Relaxed structures: Imma Zn2SnO4(010) [spinel (110)] on Pm-3m SrZrO3(110)

1 cell of Zn2SnO4(010) on 2 of SrZrO3(110), with [100] along [1-10]; the film is strained by −2.2% and −4.4% in the plane and +2.9% along its normal. The learned potential PET-MAD placed the film on the substrate, for up to three pairs of terminations. DFT then relaxed up to 6 Å on each side of the interface, with the rest of the substrate held and the rest of the film rigid, and the same atoms of each slab alone.

The interface (106 O, 16 Sn, 14 Sr, 32 Zn and 14 Zr atoms), relaxed in r2SCAN+rVV10:
182
Lattice="0 5.8546 0 -8.2797 0 0 0 0 60.48" pbc="T T F"
O -6.205 4.827 7.604
O -2.065 4.827 7.604
O -8.277 2.68 8.313
O -4.138 2.68 8.313
Sr -8.278 0.119 8.461
Sr -4.138 0.119 8.461
Zr -6.208 3.133 8.516
Zr -2.068 3.133 8.516
O -6.208 1.164 9.675
O -2.068 1.164 9.675
O -6.211 4.005 10.276
O -2.071 4.005 10.276
Zr -6.209 0.033 11.353
Zr -2.07 0.033 11.353
O -4.139 5.761 11.394
O 0.001 5.761 11.394
Sr -4.14 3.079 11.559
Sr 0 3.079 11.559
O -6.21 1.464 12.869
O -2.07 1.464 12.869
O -6.21 4.391 12.869
O -2.07 4.391 12.869
Sr -4.14 0 14.333
Sr 0 0 14.333
Zr -6.21 2.927 14.333
O -4.14 2.927 14.333
Zr -2.07 2.927 14.333
O 0 2.927 14.333
O -6.21 1.464 15.797
O -2.07 1.464 15.797
O -6.21 4.391 15.797
O -2.07 4.391 15.797
Zr -6.21 0 17.26
O -4.14 0 17.26
Zr -2.07 0 17.26
O 0 0 17.26
Sr -4.14 2.927 17.26
Sr 0 2.927 17.26
O -6.21 1.464 18.724
O -2.07 1.464 18.724
O -6.21 4.391 18.724
O -2.07 4.391 18.724
Sr -4.14 0 20.188
Sr 0 0 20.188
Zr -6.21 2.927 20.188
O -4.14 2.927 20.188
Zr -2.07 2.927 20.188
O 0 2.927 20.188
O -6.21 1.464 21.651
O -2.07 1.464 21.651
O -6.21 4.391 21.651
O -2.07 4.391 21.651
Sr -0.015 2.948 22.829
O -0.002 0.143 22.905
Sr -4.121 3.094 22.989
O -4.138 5.738 23.112
Zr -6.239 5.824 23.144
Zr -2.038 0.017 23.18
O -6.465 4.006 24.227
O -1.851 4.006 24.214
O -6.216 0.982 24.941
O -2.078 1.124 24.913
O -4.101 2.889 25.683
Zr -6.309 2.836 25.834
Zr -2.053 2.993 25.844
O -0.039 2.609 26.237
Sr -4.172 0.224 26.368
Sr -7.91 0.029 26.685
O -1.962 4.819 26.973
O -5.93 4.432 27.144
O -5.83 1.718 27.63
Sn -4.967 3.277 28.492
O -3.027 2.592 28.569
Sn -1.986 4.608 28.944
O -8.235 4.902 28.997
O -3.944 5.07 28.974
O -1.712 0.416 30.404
Zn -7.892 0.527 30.406
O -5.803 3.531 30.371
O -5.988 0.804 30.492
Zn -2.805 1.988 30.496
Zn -7.83 3.671 30.504
O -1.668 3.574 30.678
Zn -4.793 5.251 30.733
O -7.887 2.162 31.843
Sn -5.866 2.118 31.977
O -7.949 5.068 32.001
O -3.858 2.112 32.128
Sn -1.673 5.062 32.101
O -3.683 5.07 32.265
Zn -0.494 2.161 33.623
O -5.854 3.475 33.607
O -1.681 0.59 33.66
Zn -3.781 0.7 33.675
O -5.86 0.817 33.657
Zn -3.776 3.585 33.653
O -1.695 3.715 33.693
Zn -6.984 5.077 33.697
O -3.842 2.158 35.138
O -3.716 5.088 35.137
Sn -5.849 2.159 35.254
Sn -1.71 5.086 35.254
O -7.856 2.162 35.37
O -7.982 5.086 35.369
O -1.716 0.582 36.857
Zn -7.92 0.696 36.857
O -5.843 0.808 36.858
Zn -2.899 2.164 36.858
O -5.842 3.511 36.858
Zn -7.92 3.624 36.859
O -1.718 3.733 36.858
Zn -4.66 5.081 36.858
O -7.856 2.161 38.346
O -7.982 5.085 38.346
Sn -5.85 2.159 38.463
Sn -1.709 5.087 38.462
O -3.842 2.159 38.578
O -3.716 5.089 38.578
O -1.702 0.584 40.066
Zn -3.78 0.697 40.067
O -5.857 0.806 40.066
Zn -0.52 2.154 40.066
O -5.856 3.509 40.066
Zn -3.78 3.623 40.065
O -1.703 3.736 40.066
Zn -7.039 5.092 40.066
O -3.842 2.158 41.555
O -3.716 5.088 41.554
Sn -5.849 2.159 41.67
Sn -1.71 5.086 41.671
O -7.856 2.162 41.786
O -7.982 5.086 41.786
O -1.716 0.582 43.274
Zn -7.92 0.696 43.274
O -5.843 0.808 43.274
Zn -2.899 2.164 43.275
O -5.842 3.511 43.274
Zn -7.92 3.624 43.275
O -1.718 3.733 43.275
Zn -4.66 5.081 43.275
O -7.856 2.161 44.762
O -7.982 5.085 44.763
Sn -5.85 2.159 44.879
Sn -1.709 5.087 44.878
O -3.842 2.159 44.994
O -3.716 5.089 44.994
O -1.702 0.584 46.483
Zn -3.78 0.697 46.484
O -5.857 0.806 46.483
Zn -0.52 2.154 46.483
O -5.856 3.509 46.482
Zn -3.78 3.623 46.482
O -1.703 3.736 46.483
Zn -7.039 5.092 46.483
O -3.842 2.158 47.971
O -3.716 5.088 47.971
Sn -5.849 2.159 48.087
Sn -1.71 5.086 48.088
O -7.86 2.158 48.18
O -7.979 5.088 48.18
Zn -7.92 0.695 49.643
Zn -2.853 2.158 49.629
Zn -7.919 3.623 49.643
Zn -4.707 5.087 49.628
O -1.69 0.572 49.694
O -5.87 0.816 49.694
O -5.869 3.501 49.694
O -1.691 3.743 49.694
O -7.858 2.159 51.155
O -7.981 5.085 51.155
O -3.834 2.157 51.297
O -3.727 5.085 51.297
Sn -5.86 2.159 51.368
Sn -1.7 5.085 51.367
Zn -0.947 2.155 52.437
Zn -6.614 5.085 52.437
Zn -3.78 0.695 52.691
Zn -3.78 3.622 52.691
O -1.887 0.607 52.866
O -5.675 0.781 52.866
O -5.674 3.537 52.865
O -1.885 3.706 52.865

The strained slab of Imma Zn2SnO4(010) [spinel (110)] alone (64 O, 16 Sn and 32 Zn atoms), relaxed in r2SCAN+rVV10:
112
Lattice="0 5.8546 0 -8.2797 0 0 0 0 38.4" pbc="T T F"
O -3.655 2.167 7.144
O -3.914 5.095 7.144
O -7.472 2.167 7.178
O -0.097 5.094 7.178
Sn -5.541 2.167 7.369
Sn -2.029 5.094 7.369
Zn -7.925 0.704 8.609
Zn -7.924 3.631 8.609
O -1.743 0.61 8.889
O -5.827 0.796 8.889
O -5.827 3.538 8.889
O -1.743 3.723 8.889
Zn -2.905 2.167 8.958
Zn -4.665 5.094 8.959
O -7.922 2.167 10.231
O -7.927 5.094 10.231
Sn -5.942 2.167 10.473
Sn -1.628 5.094 10.474
O -3.918 2.167 10.603
O -3.652 5.094 10.603
Zn -3.784 0.704 12.046
Zn -0.506 2.167 12.018
Zn -3.785 3.631 12.047
Zn -7.064 5.094 12.018
O -1.678 0.593 12.053
O -5.891 0.813 12.053
O -5.89 3.521 12.053
O -1.679 3.74 12.053
O -3.847 2.166 13.53
O -3.722 5.096 13.529
Sn -5.855 2.167 13.645
Sn -1.715 5.094 13.646
O -7.861 2.17 13.761
O -7.987 5.094 13.761
O -1.721 0.59 15.249
Zn -7.925 0.704 15.248
O -5.848 0.816 15.249
Zn -2.905 2.172 15.249
O -5.848 3.519 15.249
Zn -7.925 3.632 15.25
O -1.723 3.741 15.249
Zn -4.665 5.089 15.249
O -7.862 2.169 16.737
O -7.987 5.093 16.738
Sn -5.855 2.167 16.854
Sn -1.715 5.094 16.853
O -3.848 2.167 16.969
O -3.721 5.097 16.969
O -1.708 0.592 18.457
Zn -3.785 0.705 18.458
O -5.863 0.814 18.458
Zn -0.525 2.162 18.457
O -5.861 3.517 18.457
Zn -3.785 3.631 18.457
O -1.708 3.744 18.457
Zn -7.044 5.099 18.458
O -3.847 2.166 19.946
O -3.722 5.096 19.945
Sn -5.855 2.167 20.061
Sn -1.715 5.094 20.062
O -7.861 2.17 20.177
O -7.987 5.094 20.177
O -1.721 0.59 21.665
Zn -7.925 0.704 21.665
O -5.848 0.816 21.666
Zn -2.905 2.172 21.666
O -5.848 3.519 21.666
Zn -7.925 3.632 21.666
O -1.723 3.741 21.666
Zn -4.665 5.089 21.666
O -7.862 2.169 23.154
O -7.987 5.093 23.154
Sn -5.855 2.167 23.27
Sn -1.715 5.094 23.27
O -3.848 2.167 23.385
O -3.721 5.097 23.386
O -1.708 0.592 24.874
Zn -3.785 0.705 24.875
O -5.863 0.814 24.874
Zn -0.525 2.162 24.874
O -5.861 3.517 24.874
Zn -3.785 3.631 24.873
O -1.708 3.744 24.874
Zn -7.044 5.099 24.874
O -3.847 2.166 26.363
O -3.722 5.096 26.362
Sn -5.855 2.167 26.478
Sn -1.715 5.094 26.479
O -7.865 2.166 26.572
O -7.984 5.096 26.571
Zn -7.925 0.703 28.035
Zn -2.858 2.166 28.02
Zn -7.925 3.631 28.034
Zn -4.712 5.095 28.019
O -1.695 0.58 28.086
O -5.876 0.824 28.085
O -5.875 3.509 28.085
O -1.696 3.751 28.085
O -7.863 2.167 29.547
O -7.986 5.093 29.546
O -3.839 2.165 29.689
O -3.732 5.093 29.688
Sn -5.865 2.167 29.759
Sn -1.705 5.092 29.758
Zn -0.952 2.163 30.828
Zn -6.619 5.093 30.828
Zn -3.786 0.703 31.082
Zn -3.785 3.63 31.083
O -1.893 0.615 31.258
O -5.68 0.788 31.257
O -5.679 3.545 31.257
O -1.89 3.714 31.257

The interface (106 O, 16 Sn, 14 Sr, 32 Zn and 14 Zr atoms), relaxed in r2SCAN+rVV10:
182
Lattice="0 5.8546 0 -8.2797 0 0 0 0 60.48" pbc="T T F"
O -6.205 4.827 7.65
O -2.065 4.827 7.65
O -8.277 2.68 8.358
O -4.138 2.68 8.358
Sr -8.278 0.119 8.507
Sr -4.138 0.119 8.507
Zr -6.208 3.133 8.561
Zr -2.068 3.133 8.561
O -6.208 1.164 9.721
O -2.068 1.164 9.721
O -6.211 4.005 10.321
O -2.071 4.005 10.321
Zr -6.209 0.033 11.399
Zr -2.07 0.033 11.399
O -4.139 5.761 11.44
O 0.001 5.761 11.44
Sr -4.14 3.079 11.605
Sr 0 3.079 11.605
O -6.21 1.464 12.915
O -2.07 1.464 12.915
O -6.21 4.391 12.915
O -2.07 4.391 12.915
Sr -4.14 0 14.379
Sr 0 0 14.379
Zr -6.21 2.927 14.379
O -4.14 2.927 14.379
Zr -2.07 2.927 14.379
O 0 2.927 14.379
O -6.21 1.464 15.842
O -2.07 1.464 15.842
O -6.21 4.391 15.842
O -2.07 4.391 15.842
Zr -6.21 0 17.306
O -4.14 0 17.306
Zr -2.07 0 17.306
O 0 0 17.306
Sr -4.14 2.927 17.306
Sr 0 2.927 17.306
O -6.21 1.464 18.77
O -2.07 1.464 18.77
O -6.21 4.391 18.77
O -2.07 4.391 18.77
Sr -4.14 0 20.233
Sr 0 0 20.233
Zr -6.21 2.927 20.233
O -4.14 2.927 20.233
Zr -2.07 2.927 20.233
O 0 2.927 20.233
O -6.21 1.464 21.697
O -2.07 1.464 21.697
O -6.21 4.391 21.697
O -2.07 4.391 21.697
Sr -4.138 2.966 22.937
Sr -0.009 3.073 22.968
O 0 5.763 23.027
O -4.141 0.109 23.154
Zr -6.22 5.836 23.209
Zr -2.061 5.832 23.208
O -6.108 3.938 24.19
O -2.176 3.929 24.19
O -6.348 0.818 25.108
O -1.929 0.814 25.097
O -4.146 2.474 25.591
O -0.002 2.916 25.591
Zr -6.196 2.823 25.785
Zr -2.098 2.821 25.801
Sr -4.107 5.731 26.15
Sr -0.029 5.409 26.347
O -6.062 4.29 27.137
O -2.175 4.319 27.068
O -4.109 0.003 28.665
O -4.103 2.717 28.747
O -8.015 2.934 28.723
O -8.047 5.73 28.733
Zn -6.043 5.656 28.824
Zn -6.021 2.939 28.857
Zn -2.979 4.267 28.858
Zn -0.594 1.431 29.367
Sn -4.025 1.347 30.211
O -6.06 1.351 30.195
Sn -8.183 4.302 30.24
O -6.164 4.311 30.292
O -1.89 4.287 30.442
O -2.035 1.344 30.512
O -4.039 0.018 31.882
Zn -6.985 1.358 31.928
O -4.041 2.686 31.893
Zn -1.985 2.833 31.949
O -8.176 2.935 31.882
O -8.177 5.637 31.89
Zn -5.166 4.279 31.961
Zn -1.981 5.731 31.956
O -2.034 1.355 33.407
O -1.896 4.28 33.402
Sn -4.042 1.353 33.492
Sn -8.165 4.279 33.491
O -6.046 1.352 33.626
O -6.165 4.279 33.633
O -4.03 0.002 35.103
Zn -1.087 1.358 35.103
O -4.03 2.704 35.103
Zn -6.107 2.817 35.103
O -8.185 2.926 35.103
Zn -2.847 4.275 35.103
O -8.183 5.63 35.102
Zn -6.107 5.744 35.102
O -6.043 1.355 36.59
O -6.169 4.279 36.591
Sn -4.037 1.352 36.708
Sn -8.176 4.28 36.707
O -2.03 1.352 36.822
O -1.903 4.282 36.823
Zn -6.987 1.347 38.311
O -4.043 2.703 38.311
Zn -1.967 2.817 38.31
O -8.17 2.929 38.311
Zn -5.226 4.285 38.311
O -8.169 5.631 38.311
Zn -1.967 5.745 38.312
O -4.045 5.854 38.311
O -2.029 1.351 39.8
O -1.904 4.282 39.799
Sn -4.037 1.353 39.915
Sn -8.177 4.279 39.916
O -6.043 1.355 40.031
O -6.169 4.279 40.031
O -4.03 0.002 41.519
Zn -1.087 1.358 41.52
O -4.03 2.704 41.519
Zn -6.107 2.817 41.52
O -8.185 2.926 41.52
Zn -2.847 4.275 41.519
O -8.183 5.63 41.519
Zn -6.107 5.744 41.519
O -6.043 1.355 43.007
O -6.169 4.279 43.008
Sn -4.037 1.352 43.124
Sn -8.176 4.28 43.123
O -2.03 1.352 43.239
O -1.903 4.282 43.239
Zn -6.987 1.347 44.728
O -4.043 2.703 44.727
Zn -1.967 2.817 44.727
O -8.17 2.929 44.728
Zn -5.226 4.285 44.728
O -8.169 5.631 44.728
Zn -1.967 5.745 44.728
O -4.045 5.854 44.728
O -2.029 1.351 46.216
O -1.904 4.282 46.215
Sn -4.037 1.353 46.332
Sn -8.177 4.279 46.332
O -6.043 1.355 46.448
O -6.169 4.279 46.447
O -4.003 2.707 47.922
Zn -6.106 2.817 47.933
O -8.212 2.925 47.922
O -8.211 5.634 47.922
Zn -6.107 5.743 47.931
O -4.003 5.851 47.921
Zn -1.11 1.352 47.962
Zn -2.823 4.28 47.962
O -5.977 1.351 49.374
O -6.235 4.278 49.376
Sn -3.954 1.352 49.507
Sn -8.259 4.279 49.507
O -1.972 1.352 49.739
O -1.962 4.28 49.738
Zn -6.984 1.352 51.026
Zn -5.228 4.279 51.029
O -4.06 2.729 51.086
O -8.155 2.901 51.087
O -8.153 5.655 51.086
O -4.059 5.829 51.086
Zn -1.968 2.817 51.362
Zn -1.965 5.746 51.365
Sn -4.347 1.351 52.607
Sn -7.868 4.277 52.607
O -6.232 1.355 52.831
O -2.412 1.353 52.784
O -5.981 4.281 52.833
O -1.522 4.281 52.784

The strained slab of Imma Zn2SnO4(010) [spinel (110)] alone (64 O, 16 Sn and 32 Zn atoms), relaxed in r2SCAN+rVV10:
112
Lattice="0 5.8546 0 -8.2797 0 0 0 0 38.4" pbc="T T F"
O -4.213 2.727 7.145
O -7.996 2.901 7.145
O -7.996 5.654 7.144
O -4.213 5.828 7.145
Zn -6.105 2.814 7.329
Zn -6.104 5.741 7.329
Zn -0.654 1.35 7.574
Zn -3.275 4.277 7.574
Sn -4.023 1.35 8.639
Sn -8.186 4.278 8.639
O -6.049 1.35 8.722
O -6.16 4.278 8.722
O -2.029 1.351 8.851
O -1.901 4.278 8.851
O -4.014 0.009 10.311
O -4.014 2.692 10.311
O -8.194 2.937 10.311
O -8.194 5.62 10.31
Zn -7.035 1.351 10.393
Zn -1.964 2.815 10.364
Zn -5.174 4.278 10.393
Zn -1.964 5.742 10.365
O -2.027 1.351 11.823
O -1.902 4.278 11.823
Sn -4.036 1.351 11.915
Sn -8.172 4.279 11.914
O -6.039 1.353 12.057
O -6.169 4.279 12.057
O -4.028 0.001 13.526
Zn -1.084 1.357 13.527
O -4.027 2.704 13.526
Zn -6.104 2.817 13.527
O -8.182 2.926 13.527
Zn -2.844 4.274 13.527
O -8.18 5.629 13.526
Zn -6.104 5.743 13.526
O -6.041 1.354 15.014
O -6.166 4.278 15.015
Sn -4.034 1.351 15.131
Sn -8.174 4.279 15.13
O -2.027 1.351 15.246
O -1.901 4.282 15.246
Zn -6.984 1.347 16.735
O -4.04 2.702 16.734
Zn -1.965 2.816 16.734
O -8.167 2.928 16.735
Zn -5.224 4.284 16.735
O -8.167 5.631 16.735
Zn -1.964 5.744 16.736
O -4.042 5.853 16.735
O -2.027 1.351 18.224
O -1.901 4.281 18.223
Sn -4.034 1.352 18.339
Sn -8.174 4.279 18.34
O -6.041 1.354 18.455
O -6.167 4.279 18.454
O -4.028 0.001 19.943
Zn -1.084 1.357 19.943
O -4.027 2.704 19.943
Zn -6.104 2.817 19.944
O -8.182 2.926 19.943
Zn -2.844 4.274 19.943
O -8.18 5.629 19.943
Zn -6.104 5.743 19.942
O -6.041 1.354 21.431
O -6.166 4.278 21.432
Sn -4.034 1.351 21.548
Sn -8.174 4.279 21.547
O -2.027 1.351 21.663
O -1.901 4.282 21.663
Zn -6.984 1.347 23.151
O -4.04 2.702 23.151
Zn -1.965 2.816 23.151
O -8.167 2.928 23.151
Zn -5.224 4.284 23.152
O -8.167 5.631 23.151
Zn -1.964 5.744 23.152
O -4.042 5.853 23.152
O -2.027 1.351 24.64
O -1.901 4.281 24.639
Sn -4.034 1.352 24.755
Sn -8.174 4.279 24.756
O -6.041 1.354 24.871
O -6.167 4.279 24.871
O -4 2.706 26.345
O -8.209 2.924 26.346
O -8.209 5.633 26.346
O -4.001 5.851 26.345
Zn -1.108 1.351 26.386
Zn -6.104 2.817 26.356
Zn -2.821 4.279 26.386
Zn -6.104 5.742 26.355
O -5.974 1.351 27.797
O -6.232 4.277 27.8
Sn -3.951 1.351 27.93
Sn -8.257 4.279 27.93
O -1.969 1.351 28.163
O -1.96 4.279 28.162
Zn -6.981 1.351 29.45
O -4.058 2.728 29.509
O -8.152 2.9 29.511
Zn -5.226 4.278 29.453
O -8.15 5.655 29.509
O -4.056 5.828 29.51
Zn -1.966 2.816 29.786
Zn -1.962 5.745 29.789
Sn -4.344 1.35 31.031
Sn -7.866 4.277 31.031
O -2.409 1.352 31.208
O -1.52 4.28 31.208
O -6.23 1.355 31.255
O -5.979 4.28 31.257
